Relaxed surfaces of LaIrSi (P213)

Miller indices refer to the conventional cell with roughly a = 6.4 Å. A slab's termination, or an adsorbate's site, needn't be the most stable one. Unless it was free, the lattice is the bulk crystal's, which may come from another functional.

A (110) slab with N added as an adsorbate (Ir8La8NSi8), relaxed in RPBE with the first 13 atoms held:
25
Lattice="6.4695 0 0 0 9.1492 0 0 0 24.5871" pbc="T T F"
La 1.089 0.122 6.926
Si 4.225 8.142 7.539
La 2.259 5.426 7.674
Ir 0.396 2.841 7.932
Ir 6.067 6.904 8.22
Si 5.415 4.663 8.449
Si 2.336 2.262 9.029
Ir 2.79 9.081 9.147
La 5.589 1.245 9.9
Ir 3.715 3.895 9.9
Si 1.027 7.697 9.9
La 4.115 6.862 10.942
La 0.88 4.575 11.145
Si 4.155 3.794 12.205
Ir 0.538 7.551 12.187
La 2.295 1.015 12.423
Ir 5.908 2.311 12.779
Si 5.543 9.142 13.062
Si 2.231 6.852 13.674
Ir 2.688 4.57 13.846
Ir 3.687 8.594 14.306
Si 0.735 3.454 14.418
La 5.513 6.094 14.617
La 4.357 2.517 15.347
N 6.032 3.99 15.614
